Relaxed structures from a DFT study of Cl on an outer site of N in free-standing monolayer MoSi2N4

They can include metastable forms and reference structures, such as a clean host or a free molecule. Learned potentials proposed many of the starting structures, and made any amorphous part.

A slab (ClMo36N143Si72, charge +2), relaxed in rev-vdW-DF2:
252
Lattice="17.4158 0 0 -8.7079 15.0825 0 0 0 23" pbc="T T F"
N 1.451 0.838 7.683
N 4.354 0.839 7.676
N 7.255 0.839 7.676
N 10.159 0.838 7.672
N 13.064 0.839 7.676
N 15.965 0.839 7.676
N 0 3.351 7.676
N 2.903 3.351 7.676
N 5.805 3.351 7.674
N 8.708 3.352 7.67
N 11.611 3.352 7.67
N 14.514 3.351 7.674
N -1.451 5.864 7.676
N 1.451 5.865 7.673
N 4.354 5.864 7.676
N 7.256 5.865 7.67
N 10.159 5.865 7.668
N 13.062 5.865 7.67
N -2.903 8.379 7.672
N 0 8.378 7.673
N 2.903 8.378 7.673
N 5.806 8.379 7.672
N 8.708 8.379 7.67
N 11.61 8.379 7.67
N -4.356 10.894 7.676
N -1.452 10.893 7.673
N 1.451 10.893 7.673
N 4.355 10.893 7.673
N 7.258 10.894 7.676
N 10.159 10.894 7.674
N -5.806 13.407 7.676
N -2.903 13.407 7.673
N -0.001 13.407 7.673
N 2.903 13.407 7.673
N 5.806 13.407 7.673
N 8.709 13.407 7.676
Si -0.002 1.677 8.158
Si 2.905 1.677 8.158
Si 5.806 1.677 8.159
Si 8.709 1.677 8.158
Si 11.61 1.677 8.158
Si 14.512 1.677 8.159
Si -1.453 4.19 8.159
Si 1.451 4.191 8.155
Si 4.356 4.19 8.159
Si 7.258 4.191 8.157
Si 10.159 4.19 8.155
Si 13.06 4.191 8.157
Si -2.904 6.703 8.158
Si 0 6.704 8.159
Si 2.903 6.704 8.159
Si 5.807 6.703 8.158
Si 8.709 6.703 8.155
Si 11.61 6.703 8.155
Si -4.355 9.216 8.158
Si -1.452 9.217 8.159
Si 1.451 9.217 8.16
Si 4.354 9.217 8.159
Si 7.257 9.216 8.158
Si 10.159 9.215 8.157
Si -5.806 11.729 8.159
Si -2.902 11.73 8.159
Si 0 11.731 8.16
Si 2.903 11.731 8.16
Si 5.805 11.73 8.159
Si 8.709 11.729 8.159
Si -7.257 14.242 8.158
Si -4.352 14.244 8.155
Si -1.45 14.245 8.159
Si 1.451 14.245 8.159
Si 4.353 14.245 8.159
Si 7.255 14.244 8.155
N -0.005 1.679 9.914
N 2.908 1.679 9.914
N 5.802 1.681 9.915
N 8.708 1.678 9.909
N 11.611 1.678 9.909
N 14.517 1.681 9.915
N -1.454 4.184 9.915
N 1.451 4.189 9.909
N 4.357 4.184 9.915
N 7.257 4.19 9.908
N 10.159 4.19 9.906
N 13.061 4.19 9.908
N -2.904 6.702 9.909
N -0.001 6.701 9.91
N 2.903 6.701 9.91
N 5.807 6.702 9.909
N 8.709 6.703 9.906
N 11.61 6.703 9.906
N -4.356 9.216 9.909
N -1.452 9.216 9.909
N 1.451 9.216 9.91
N 4.355 9.216 9.909
N 7.258 9.216 9.909
N 10.159 9.217 9.908
N -5.812 11.731 9.915
N -2.905 11.731 9.91
N -0.001 11.731 9.91
N 2.904 11.731 9.91
N 5.807 11.731 9.91
N 8.715 11.731 9.915
N -7.257 14.239 9.914
N -4.355 14.245 9.909
N -1.453 14.246 9.91
N 1.451 14.246 9.909
N 4.355 14.246 9.91
N 7.258 14.245 9.909
Mo 1.451 2.519 11.148
Mo -5.8 15.08 11.148
Mo 8.703 15.08 11.148
Mo 5.808 0.001 11.156
Mo 8.709 0.001 11.154
Mo 11.61 0.001 11.154
Mo 14.51 0.001 11.156
Mo 4.359 2.517 11.17
Mo 7.261 2.516 11.155
Mo 10.159 2.516 11.152
Mo 13.057 2.516 11.155
Mo 15.959 2.517 11.17
Mo -0.003 5.029 11.156
Mo 2.905 5.029 11.156
Mo 5.81 5.03 11.155
Mo 8.71 5.029 11.152
Mo 11.609 5.029 11.152
Mo 14.509 5.03 11.155
Mo -1.453 7.542 11.154
Mo 1.451 7.541 11.155
Mo 4.355 7.542 11.154
Mo 7.258 7.54 11.153
Mo 10.159 7.539 11.152
Mo 13.06 7.54 11.153
Mo 8.708 10.05 11.155
Mo 11.61 10.05 11.155
Mo -2.903 10.054 11.154
Mo 0 10.055 11.154
Mo 2.903 10.055 11.154
Mo 5.806 10.054 11.154
Mo -4.354 12.566 11.156
Mo -1.452 12.569 11.155
Mo 1.451 12.569 11.154
Mo 4.354 12.569 11.155
Mo 7.256 12.566 11.156
Mo 10.159 12.562 11.17
N 0.049 1.647 12.418
N 2.853 1.647 12.418
N 5.817 1.675 12.407
N 8.711 1.678 12.4
N 11.608 1.678 12.4
N 14.501 1.675 12.407
N -1.457 4.2 12.407
N 1.451 4.186 12.398
N 4.36 4.2 12.407
N 7.261 4.192 12.4
N 10.159 4.191 12.398
N 13.057 4.192 12.4
N -2.906 6.705 12.4
N -0.002 6.703 12.402
N 2.904 6.703 12.402
N 5.808 6.705 12.4
N 8.709 6.703 12.398
N 11.609 6.703 12.398
N -4.354 9.214 12.4
N -1.452 9.217 12.4
N 1.451 9.217 12.4
N 4.355 9.217 12.4
N 7.257 9.214 12.4
N 10.159 9.212 12.4
N -5.799 11.721 12.407
N -2.904 11.73 12.402
N 0 11.731 12.4
N 2.903 11.731 12.4
N 5.806 11.73 12.402
N 8.701 11.721 12.407
N -4.357 14.247 12.398
N -1.451 14.246 12.402
N 1.451 14.245 12.4
N 4.354 14.246 12.402
N 7.26 14.247 12.398
N -7.257 14.302 12.418
Si 5.873 1.687 14.147
Si 8.725 1.679 14.145
Si 11.594 1.679 14.145
Si 14.446 1.686 14.147
Si -0.236 1.812 14.065
Si 3.139 1.812 14.065
Si -1.494 4.243 14.147
Si 1.451 4.221 14.128
Si 4.397 4.243 14.147
Si 7.275 4.2 14.145
Si 10.159 4.193 14.144
Si 13.044 4.2 14.145
Si -2.913 6.716 14.145
Si -0.002 6.719 14.146
Si 2.905 6.719 14.146
Si 5.816 6.716 14.145
Si 8.711 6.701 14.144
Si 11.607 6.701 14.144
Si -4.348 9.201 14.145
Si -1.449 9.219 14.146
Si 1.451 9.222 14.146
Si 4.352 9.219 14.146
Si 7.251 9.201 14.145
Si 10.159 9.196 14.145
Si -5.781 11.667 14.147
Si -2.891 11.721 14.146
Si 0.004 11.728 14.146
Si 2.898 11.728 14.146
Si 5.793 11.721 14.146
Si 8.683 11.667 14.147
Si -7.257 13.972 14.065
Si -4.327 14.229 14.128
Si -1.437 14.239 14.146
Si 1.451 14.242 14.146
Si 4.339 14.239 14.146
Si 7.23 14.229 14.128
N 4.407 0.836 14.649
N 7.284 0.832 14.65
N 10.159 0.834 14.642
N 13.035 0.832 14.65
N 15.912 0.836 14.649
N -0.024 3.398 14.649
N 2.927 3.398 14.649
N 5.818 3.359 14.644
N 8.713 3.352 14.64
N 11.605 3.352 14.64
N 14.5 3.359 14.644
N -1.46 5.892 14.65
N 1.451 5.873 14.641
N 4.363 5.892 14.65
N 7.26 5.87 14.64
N 10.159 5.865 14.639
N 13.059 5.87 14.64
N -2.899 8.381 14.642
N 0.002 8.385 14.641
N 2.901 8.385 14.641
N 5.802 8.381 14.642
N 8.706 8.375 14.64
N 11.613 8.375 14.64
N -4.336 10.872 14.65
N -1.446 10.892 14.641
N 1.451 10.893 14.64
N 4.348 10.892 14.641
N 7.238 10.872 14.65
N 10.159 10.878 14.644
N -5.777 13.362 14.649
N -2.896 13.403 14.641
N 0.004 13.402 14.641
N 2.899 13.402 14.641
N 5.798 13.403 14.641
N 8.679 13.362 14.649
Cl 1.451 0.838 15.332

A slab (ClMo36N143Si72), relaxed in rev-vdW-DF2:
252
Lattice="17.4158 0 0 -8.7079 15.0825 0 0 0 23" pbc="T T F"
N 1.455 0.84 7.201
N 4.349 0.841 7.214
N 7.25 0.841 7.204
N 10.155 0.838 7.191
N 13.059 0.836 7.185
N 15.964 0.838 7.185
N 2.903 3.346 7.214
N 0.001 3.352 7.192
N 5.804 3.351 7.203
N 8.708 3.352 7.192
N 11.611 3.352 7.189
N 14.513 3.351 7.188
N -1.452 5.865 7.192
N 1.451 5.86 7.2
N 4.353 5.858 7.204
N 7.257 5.865 7.192
N 10.161 5.866 7.191
N 13.062 5.866 7.192
N -2.904 8.379 7.193
N -0.002 8.376 7.194
N 2.9 8.374 7.194
N 5.803 8.376 7.191
N 8.708 8.379 7.189
N 11.611 8.379 7.191
N -4.354 10.893 7.191
N -1.455 10.893 7.194
N 1.447 10.89 7.192
N 4.349 10.889 7.188
N 7.253 10.891 7.185
N 10.159 10.893 7.188
N -5.804 13.407 7.192
N -2.908 13.409 7.2
N -0.006 13.407 7.194
N 2.897 13.404 7.188
N 5.8 13.404 7.181
N 8.707 13.407 7.185
Si 0 1.676 7.69
Si 2.901 1.675 7.724
Si 5.801 1.678 7.711
Si 8.706 1.677 7.695
Si 11.609 1.675 7.689
Si 14.511 1.675 7.685
Si -1.452 4.189 7.69
Si 1.45 4.186 7.705
Si 4.353 4.185 7.71
Si 7.257 4.19 7.694
Si 10.16 4.19 7.691
Si 13.062 4.19 7.691
Si -2.903 6.703 7.694
Si -0.001 6.701 7.696
Si 2.901 6.699 7.699
Si 5.805 6.701 7.695
Si 8.709 6.704 7.691
Si 11.612 6.704 7.693
Si -4.354 9.217 7.694
Si -1.453 9.216 7.694
Si 1.449 9.214 7.694
Si 4.351 9.214 7.692
Si 7.255 9.216 7.689
Si 10.159 9.217 7.691
Si -5.806 11.731 7.69
Si -2.905 11.731 7.696
Si -0.004 11.73 7.694
Si 2.898 11.728 7.691
Si 5.801 11.728 7.686
Si 8.706 11.73 7.685
Si -7.257 14.244 7.689
Si -4.358 14.246 7.705
Si -1.456 14.246 7.699
Si 1.447 14.244 7.692
Si 4.349 14.242 7.686
Si 7.252 14.242 7.68
N 0.001 1.677 9.431
N 8.707 1.678 9.438
N 11.609 1.676 9.432
N 14.508 1.674 9.428
N -1.45 4.189 9.433
N 1.455 4.179 9.449
N 7.259 4.191 9.438
N 10.163 4.192 9.435
N 13.064 4.191 9.435
N -2.901 6.703 9.438
N 0.001 6.7 9.439
N 2.903 6.698 9.442
N 5.807 6.701 9.438
N 8.712 6.705 9.435
N 11.615 6.706 9.437
N -4.353 9.219 9.438
N -1.452 9.217 9.438
N 1.449 9.214 9.437
N 4.351 9.213 9.435
N 7.256 9.216 9.432
N 10.161 9.219 9.435
N -5.805 11.732 9.433
N -2.905 11.734 9.439
N -0.004 11.731 9.437
N 2.897 11.728 9.434
N 5.799 11.726 9.43
N 8.704 11.727 9.428
N -7.255 14.245 9.431
N -1.456 14.247 9.442
N 1.446 14.244 9.435
N 4.347 14.242 9.43
N 7.244 14.237 9.422
N -4.362 14.253 9.449
N 2.9 1.674 9.476
N 5.791 1.682 9.456
N 4.353 4.174 9.456
Mo 2.892 0.001 10.709
Mo 5.804 0.003 10.69
Mo 8.706 0.002 10.684
Mo 11.607 -0.001 10.678
Mo 1.447 2.504 10.71
Mo 4.343 2.508 10.731
Mo 7.259 2.518 10.685
Mo 10.161 2.516 10.679
Mo 13.061 2.513 10.678
Mo 15.959 2.511 10.67
Mo -2.899 5.026 10.683
Mo 0.001 5.022 10.685
Mo 2.905 5.025 10.69
Mo 5.81 5.028 10.685
Mo 8.713 5.031 10.681
Mo 11.615 5.03 10.681
Mo -4.351 7.543 10.684
Mo -1.45 7.54 10.684
Mo 1.451 7.538 10.685
Mo 4.354 7.539 10.684
Mo 7.26 7.542 10.679
Mo 10.163 7.544 10.681
Mo -5.805 10.058 10.683
Mo -2.903 10.057 10.684
Mo -0.002 10.054 10.683
Mo 2.9 10.052 10.681
Mo 5.803 10.052 10.678
Mo 8.707 10.054 10.678
Mo -4.358 12.572 10.685
Mo -1.454 12.57 10.685
Mo 1.448 12.568 10.681
Mo 4.349 12.566 10.677
Mo 7.25 12.564 10.673
Mo 10.154 12.565 10.67
Mo 5.798 15.079 10.673
Mo 8.695 15.075 10.657
N -0.019 1.655 11.9
N 5.823 1.68 11.933
N 8.714 1.68 11.927
N 11.611 1.676 11.923
N 14.51 1.672 11.921
N -1.448 4.178 11.926
N 1.452 4.189 11.933
N 4.367 4.203 11.933
N 7.266 4.195 11.929
N 10.165 4.192 11.926
N 13.066 4.188 11.927
N -2.898 6.701 11.93
N 0 6.7 11.928
N 2.904 6.702 11.933
N 5.812 6.706 11.926
N 8.714 6.707 11.926
N 11.615 6.706 11.928
N -4.354 9.222 11.93
N -1.452 9.217 11.928
N 1.45 9.215 11.928
N 4.353 9.215 11.927
N 7.257 9.217 11.923
N 10.16 9.222 11.926
N -5.814 11.739 11.926
N -2.906 11.733 11.928
N -0.003 11.73 11.928
N 2.899 11.729 11.926
N 5.8 11.727 11.922
N 8.703 11.73 11.921
N -7.284 14.238 11.899
N -4.355 14.245 11.933
N -1.452 14.246 11.933
N 1.449 14.245 11.927
N 4.348 14.242 11.922
N 7.246 14.238 11.918
N 2.839 1.639 12.066
Si 0.027 1.551 13.628
Si -7.352 14.329 13.627
Si 5.85 1.689 13.67
Si 8.726 1.68 13.671
Si 11.616 1.676 13.667
Si 14.511 1.669 13.666
Si -1.425 4.149 13.67
Si 1.46 4.178 13.675
Si 4.388 4.223 13.67
Si 7.277 4.201 13.673
Si 10.173 4.195 13.67
Si 13.074 4.187 13.671
Si -2.893 6.694 13.675
Si 0.001 6.694 13.673
Si 2.903 6.702 13.677
Si 5.818 6.718 13.671
Si 8.719 6.712 13.67
Si 11.619 6.708 13.673
Si -4.357 9.23 13.675
Si -1.454 9.215 13.672
Si 1.447 9.213 13.673
Si 4.351 9.215 13.671
Si 7.259 9.221 13.667
Si 10.163 9.228 13.671
Si -2.91 11.737 13.673
Si -0.006 11.729 13.672
Si 2.895 11.727 13.67
Si 5.795 11.723 13.666
Si 8.701 11.732 13.666
Si -5.827 11.774 13.67
Si -1.452 14.246 13.677
Si 1.448 14.243 13.671
Si 4.342 14.24 13.666
Si 7.23 14.229 13.664
Si -4.36 14.258 13.674
Si 2.971 1.716 13.871
N 0.035 3.274 14.147
N -5.856 13.476 14.146
N 4.437 0.837 14.181
N 7.285 0.841 14.176
N 10.169 0.837 14.171
N 13.059 0.832 14.166
N 15.944 0.814 14.173
N 14.522 3.341 14.171
N 2.944 3.425 14.181
N 5.829 3.365 14.172
N 8.724 3.357 14.172
N 11.62 3.352 14.17
N -1.44 5.838 14.169
N 1.451 5.858 14.174
N 4.371 5.889 14.176
N 7.269 5.877 14.172
N 10.168 5.871 14.171
N 13.068 5.863 14.173
N -2.905 8.378 14.172
N -0.004 8.373 14.172
N 2.899 8.378 14.174
N 5.809 8.388 14.171
N 8.713 8.388 14.169
N 11.612 8.386 14.173
N -4.372 10.916 14.169
N -1.459 10.893 14.172
N 1.445 10.889 14.172
N 4.346 10.889 14.17
N 7.251 10.894 14.166
N 10.154 10.906 14.171
N -2.909 13.41 14.174
N -0.003 13.405 14.174
N 2.895 13.402 14.17
N 5.785 13.395 14.167
N 8.677 13.4 14.172
Cl 2.053 1.189 15.819

A slab (ClMo36N143Si72, charge -1, net moment 1 μB), relaxed in rev-vdW-DF2:
252
Lattice="17.4158 0 0 -8.7079 15.0825 0 0 0 23" pbc="T T F"
N 1.451 0.837 7.078
N 4.355 0.838 7.073
N 7.258 0.837 7.068
N 10.159 0.837 7.067
N 13.061 0.837 7.069
N 15.963 0.838 7.073
N -0.001 3.353 7.07
N 2.903 3.353 7.07
N 5.807 3.354 7.07
N 8.709 3.354 7.069
N 11.61 3.354 7.069
N 14.512 3.353 7.07
N -1.453 5.868 7.073
N 1.451 5.867 7.073
N 4.355 5.868 7.073
N 7.258 5.87 7.074
N 10.159 5.871 7.074
N 13.061 5.87 7.074
N -2.905 8.383 7.079
N -0.001 8.381 7.076
N 2.904 8.381 7.076
N 5.808 8.383 7.079
N 8.709 8.385 7.081
N 11.609 8.385 7.081
N -4.358 10.899 7.088
N -1.454 10.894 7.078
N 1.451 10.893 7.076
N 4.356 10.894 7.078
N 7.261 10.899 7.088
N 10.159 10.9 7.09
N -5.807 13.411 7.089
N -2.904 13.408 7.078
N 0 13.405 7.073
N 2.903 13.405 7.073
N 5.807 13.408 7.078
N 8.71 13.411 7.09
Si -0.001 1.676 7.583
Si 2.903 1.676 7.583
Si 5.806 1.676 7.578
Si 8.708 1.676 7.575
Si 11.61 1.676 7.575
Si 14.512 1.676 7.578
Si -1.452 4.191 7.579
Si 1.451 4.189 7.579
Si 4.355 4.191 7.579
Si 7.257 4.192 7.578
Si 10.159 4.193 7.578
Si 13.061 4.192 7.578
Si -2.904 6.706 7.584
Si 0 6.704 7.583
Si 2.903 6.704 7.583
Si 5.806 6.706 7.584
Si 8.709 6.709 7.584
Si 11.61 6.709 7.584
Si -4.356 9.223 7.591
Si -1.453 9.219 7.586
Si 1.451 9.217 7.584
Si 4.355 9.219 7.586
Si 7.259 9.223 7.591
Si 10.159 9.224 7.593
Si -5.808 11.738 7.605
Si -2.904 11.734 7.591
Si -0.001 11.731 7.584
Si 2.903 11.731 7.584
Si 5.807 11.734 7.591
Si 8.71 11.738 7.605
Si -7.257 14.249 7.604
Si -4.355 14.247 7.593
Si -1.452 14.245 7.582
Si 1.451 14.244 7.579
Si 4.354 14.245 7.582
Si 7.257 14.247 7.593
N -0.002 1.675 9.319
N 2.904 1.675 9.319
N 5.811 1.676 9.316
N 8.71 1.677 9.315
N 11.608 1.677 9.315
N 14.508 1.676 9.316
N -1.453 4.191 9.319
N 1.451 4.189 9.318
N 4.356 4.191 9.319
N 7.258 4.195 9.318
N 10.159 4.196 9.318
N 13.061 4.195 9.318
N -2.903 6.706 9.324
N 0 6.701 9.323
N 2.903 6.701 9.323
N 5.806 6.706 9.324
N 8.708 6.711 9.324
N 11.61 6.711 9.324
N -4.356 9.223 9.331
N -1.451 9.216 9.326
N 1.451 9.214 9.325
N 4.354 9.216 9.326
N 7.258 9.223 9.331
N 10.159 9.228 9.333
N -5.812 11.746 9.345
N -2.903 11.732 9.33
N 0 11.728 9.324
N 2.902 11.728 9.324
N 5.806 11.732 9.33
N 8.715 11.746 9.345
N -4.354 14.244 9.331
N -1.449 14.243 9.321
N 1.451 14.242 9.319
N 4.352 14.243 9.321
N 7.257 14.244 9.331
N -7.257 14.251 9.345
Mo 0.003 0.005 10.583
Mo 2.9 0.005 10.583
Mo 5.809 0.002 10.568
Mo 8.71 0.001 10.564
Mo 11.609 0.001 10.564
Mo 14.51 0.002 10.568
Mo 1.451 2.513 10.561
Mo 4.359 2.514 10.559
Mo 7.261 2.517 10.56
Mo 10.159 2.518 10.56
Mo 13.057 2.517 10.56
Mo 15.959 2.514 10.559
Mo -2.903 5.028 10.568
Mo 0 5.022 10.568
Mo 2.902 5.022 10.568
Mo 5.805 5.028 10.567
Mo 8.709 5.033 10.565
Mo 11.61 5.033 10.565
Mo -4.353 7.545 10.573
Mo -1.45 7.539 10.571
Mo 1.451 7.536 10.57
Mo 4.353 7.539 10.571
Mo 7.256 7.545 10.573
Mo 10.159 7.549 10.573
Mo -5.807 10.065 10.581
Mo -2.902 10.056 10.575
Mo 0.001 10.052 10.571
Mo 2.902 10.052 10.571
Mo 5.804 10.056 10.575
Mo 8.709 10.065 10.581
Mo -7.257 12.596 10.611
Mo -4.353 12.574 10.581
Mo -1.449 12.568 10.571
Mo 1.451 12.567 10.569
Mo 4.352 12.568 10.571
Mo 7.255 12.573 10.581
N -0.011 1.682 11.797
N 2.913 1.682 11.797
N 5.819 1.682 11.806
N 8.713 1.68 11.805
N 11.605 1.68 11.806
N 14.5 1.682 11.806
N -1.452 4.182 11.813
N 1.451 4.179 11.812
N 4.355 4.183 11.813
N 7.26 4.192 11.809
N 10.159 4.194 11.808
N 13.059 4.192 11.809
N -2.901 6.701 11.816
N 0.001 6.695 11.815
N 2.901 6.695 11.815
N 5.804 6.701 11.816
N 8.708 6.707 11.816
N 11.611 6.707 11.816
N -4.353 9.219 11.821
N -1.449 9.213 11.818
N 1.451 9.211 11.816
N 4.351 9.213 11.818
N 7.255 9.219 11.821
N 10.159 9.224 11.824
N -5.802 11.738 11.83
N -2.897 11.73 11.82
N 0.002 11.728 11.816
N 2.901 11.728 11.816
N 5.8 11.73 11.82
N 8.705 11.738 11.83
N -1.446 14.246 11.813
N 1.451 14.245 11.811
N 4.348 14.246 11.813
N -4.343 14.251 11.82
N 7.246 14.25 11.82
N -7.257 14.311 11.893
Si -0.006 1.561 13.544
Si 2.909 1.562 13.544
Si 8.717 1.676 13.548
Si 11.602 1.676 13.548
Si 5.833 1.673 13.55
Si 14.485 1.673 13.551
Si -1.441 4.15 13.559
Si 1.451 4.127 13.56
Si 4.344 4.15 13.559
Si 7.259 4.191 13.552
Si 10.159 4.194 13.551
Si 13.06 4.191 13.552
Si -2.897 6.692 13.56
Si 0.005 6.674 13.559
Si 2.898 6.674 13.559
Si 5.8 6.692 13.56
Si 8.708 6.711 13.559
Si 11.611 6.711 13.559
Si -4.355 9.225 13.565
Si -1.448 9.205 13.561
Si 1.451 9.2 13.559
Si 4.351 9.205 13.561
Si 7.257 9.225 13.565
Si 10.159 9.237 13.569
Si -2.902 11.728 13.566
Si 0.001 11.721 13.56
Si 2.902 11.721 13.56
Si 5.805 11.727 13.566
Si -5.815 11.775 13.577
Si 8.718 11.774 13.577
Si -4.353 14.241 13.574
Si -1.446 14.239 13.557
Si 1.451 14.239 13.555
Si 4.349 14.239 13.557
Si 7.255 14.24 13.574
Si -7.258 14.5 13.778
N 4.426 0.83 14.064
N 7.282 0.834 14.054
N 10.159 0.834 14.055
N 13.036 0.834 14.054
N 15.892 0.829 14.064
N 0.003 3.285 14.053
N 2.9 3.286 14.053
N 5.817 3.348 14.056
N 14.501 3.348 14.056
N 8.712 3.353 14.054
N 11.607 3.353 14.054
N -1.448 5.838 14.059
N 1.451 5.823 14.057
N 4.351 5.839 14.059
N 7.259 5.865 14.06
N 10.159 5.869 14.06
N 13.06 5.865 14.061
N -2.902 8.371 14.064
N 0.002 8.357 14.062
N 2.901 8.357 14.062
N 5.805 8.371 14.064
N 8.709 8.384 14.066
N 11.609 8.384 14.066
N -4.357 10.899 14.065
N -1.448 10.881 14.064
N 1.451 10.878 14.062
N 4.35 10.88 14.064
N 7.259 10.899 14.065
N 10.159 10.907 14.07
N -5.795 13.429 14.069
N -2.887 13.398 14.062
N 0.005 13.398 14.06
N 2.897 13.398 14.06
N 5.789 13.398 14.062
N 8.697 13.429 14.069
Cl 1.452 0.205 15.933
